Relaxed structures: Si0.78125Ge0.21875/Si0.5Ge0.5 on Si0.5Ge0.5(001)

Each layer is strained to the substrate's lattice, and an alloy is one quasirandom cell.

A superlattice of the two layers (Ge31Si65), relaxed in r2SCAN:
96
Lattice="7.8362 0 0 0 7.8362 0 0 0 32.8488" pbc="T T T"
Si 3.926 0.004 0.657
Si 7.83 0.003 0.687
Ge 3.924 3.915 0.672
Si 7.832 3.915 0.713
Si 1.961 0.03 1.99
Si 1.944 3.89 2.038
Si 5.876 7.83 2.026
Si 5.894 3.925 2.063
Si 1.957 1.944 3.374
Si 5.881 1.95 3.376
Ge 1.959 5.894 3.373
Si 5.879 5.887 3.395
Si 0.003 1.95 4.722
Si 3.917 1.929 4.705
Si 3.936 5.908 4.743
Si 7.819 5.887 4.75
Si 3.921 0.013 6.095
Si 7.834 0.007 6.082
Si 0.022 3.913 6.061
Ge 3.894 3.907 6.073
Si 1.949 0.022 7.423
Si 5.887 0.025 7.429
Si 1.928 3.897 7.451
Ge 5.909 3.893 7.458
Si 1.924 1.949 8.79
Si 5.91 1.924 8.814
Ge 1.949 5.888 8.815
Ge 5.885 5.915 8.84
Ge 3.916 1.926 10.148
Si 0.001 1.945 10.177
Si 0.005 5.889 10.228
Si 3.912 5.908 10.2
Si 7.833 3.906 11.527
Si 0.003 0.01 11.555
Ge 3.921 3.931 11.552
Si 3.914 7.823 11.569
Si 1.954 0.023 12.896
Si 5.882 0.003 12.904
Si 1.927 3.893 12.888
Si 5.909 3.913 12.907
Si 1.952 1.964 14.247
Si 5.889 5.872 14.243
Si 5.883 1.962 14.252
Ge 1.945 5.87 14.257
Si 0.003 1.977 15.598
Si 3.915 1.984 15.577
Si 3.949 5.851 15.593
Si 7.803 5.858 15.625
Si 3.924 3.914 16.942
Ge 3.923 0.003 16.954
Ge 7.831 0.005 16.986
Si 7.83 3.912 16.963
Si 1.967 3.94 18.286
Si 5.868 3.889 18.298
Si 1.97 7.814 18.349
Si 5.866 0.028 18.36
Ge 1.985 1.975 19.683
Si 5.849 1.975 19.685
Si 1.986 5.86 19.672
Ge 5.851 5.86 19.685
Si 3.945 1.99 21.068
Ge 7.805 1.99 21.078
Ge 0.034 5.845 21.074
Si 3.887 5.846 21.064
Si 3.917 3.919 22.423
Ge 3.917 7.835 22.423
Ge 0.001 -0.001 22.487
Si 0.001 3.919 22.482
Ge 1.976 3.888 23.836
Ge 5.86 3.949 23.834
Ge 1.978 0.031 23.899
Ge 5.858 7.805 23.898
Si 1.991 1.98 25.28
Ge 5.847 1.978 25.28
Ge 1.99 5.858 25.28
Si 5.845 5.857 25.28
Ge 0.033 1.995 26.663
Si 3.89 1.992 26.663
Si 3.946 5.845 26.662
Ge 7.805 5.842 26.662
Ge 3.917 -0.001 28.02
Si 3.917 3.919 28.031
Ge 0.001 -0.001 28.071
Si 0.001 3.919 28.086
Si 5.865 0.028 29.422
Si 1.976 3.949 29.397
Si 5.861 3.89 29.392
Si 1.972 7.806 29.427
Ge 1.988 1.963 30.766
Si 5.849 1.964 30.764
Si 1.988 5.873 30.777
Ge 5.849 5.873 30.763
Si 3.948 1.94 32.148
Ge 7.805 1.967 32.16
Ge 0.024 5.87 32.168
Si 3.898 5.897 32.155
